Relaxed crystal structures

CsCdBr3 (P63/mmc), relaxed in PBE:
{"group": "P6_3/mmc", "cell": {"a": 7.903, "c": 6.913}, "sites": [["Cd", "2a", 0, 0, 0], ["Cs", "2d", "1/3", "2/3", 0.75], ["Br", "6h", 0.1625, 0.325, 0.25]]}

CsCdBr3 (Pm-3m), relaxed in PBE:
{"group": "Pm-3m", "cell": {"a": 5.613}, "sites": [["Cd", "1a", 0, 0, 0], ["Cs", "1b", 0.5, 0.5, 0.5], ["Br", "3d", 0.5, 0, 0]]}

RbCdBr3 (Pnma), relaxed in PBE:
{"group": "Pnma", "cell": {"a": 9.808, "b": 4.318, "c": 15.954}, "sites": [["Cd", "4c", 0.1642, 0.25, 0.0529], ["Rb", "4c", 0.4413, 0.25, 0.8247], ["Br", "4c", 0.2746, 0.25, 0.2069], ["Br", "4c", 0.172, 0.25, 0.4939], ["Br", "4c", 0.0233, 0.25, 0.9007]]}

Cd5I8Br2 (I-4), relaxed in PBE:
{"group": "I-4", "cell": {"a": 10.162, "c": 19.137}, "sites": [["Cd", "2c", 0, 0.5, 0.25], ["Cd", "8g", 0.0893, 0.1947, 0.0824], ["Br", "4e", 0, 0, 0.1623], ["I", "8g", 0.3036, 0.1175, -0.0029], ["I", "8g", 0.2062, 0.3857, 0.1708]]}

Cd5I8Br2 (C2), relaxed in PBE:
{"group": "I2", "cell": {"a": 10.12, "b": 21.716, "c": 11.47, "beta": 103.9}, "sites": [["Cd", "4c", 0.0602, 0, 0.8634], ["Cd", "2b", 0.5, 0.0819, 0], ["Cd", "2b", 0.5, 0.2532, 0], ["Cd", "2b", 0.5, 0.425, 0], ["Br", "2a", 0, 0.0903, 0], ["Br", "2a", 0, 0.9095, 0], ["I", "4c", 0.3286, 0.0007, 0.8348], ["I", "4c", 0.8704, 0.0018, 0.6384], ["I", "4c", 0.6151, 0.1675, 0.8651], ["I", "4c", 0.6855, 0.3388, 0.1393]]}

CdIBr (P3m1), relaxed in PBE:
{"group": "P3m1", "cell": {"a": 4.21, "c": 7.467}, "sites": [["Cd", "1a", 0, 0, 0], ["Br", "1b", "1/3", "2/3", 0.2037], ["I", "1c", "2/3", "1/3", 0.7654]]}

Cd5Au2I10Br2 (C2), relaxed in PBE:
{"group": "C2", "cell": {"a": 9.393, "b": 29.616, "c": 11.512, "beta": 106.57}, "sites": [["Cd", "4c", 0.06, 0, 0.1636], ["Cd", "2b", 0, 0.6926, 0.5], ["Cd", "2b", 0, 0.8182, 0.5], ["Cd", "2b", 0, 0.9442, 0.5], ["Au", "4c", 0.3361, 0.0686, 0.4287], ["Br", "2a", 0, 0.0666, 0], ["Br", "2a", 0, 0.9332, 0], ["I", "4c", 0.363, -0.0002, 0.2971], ["I", "4c", 0.8574, 0.0009, 0.3025], ["I", "4c", 0.2749, 0.1373, 0.5458], ["I", "4c", 0.6147, 0.2557, 0.6912], ["I", "4c", 0.7055, 0.3812, 0.4523]]}

Cd2Au2I5Br (F222), relaxed in PBE:
{"group": "F222", "cell": {"a": 23.46, "b": 19.5, "c": 23.83}, "sites": [["Cd", "8e", 0.0773, 0, 0], ["Cd", "8h", 0.25, 0.25, 0.1716], ["Br", "8f", 0, 0.1011, 0], ["I", "8i", 0.25, 0.1392, 0.25], ["I", "16k", 0.1444, -0.0083, 0.0983], ["Au", "16k", 0.1478, 0.1237, 0.1005], ["I", "16k", 0.1507, 0.2558, 0.1033]]}
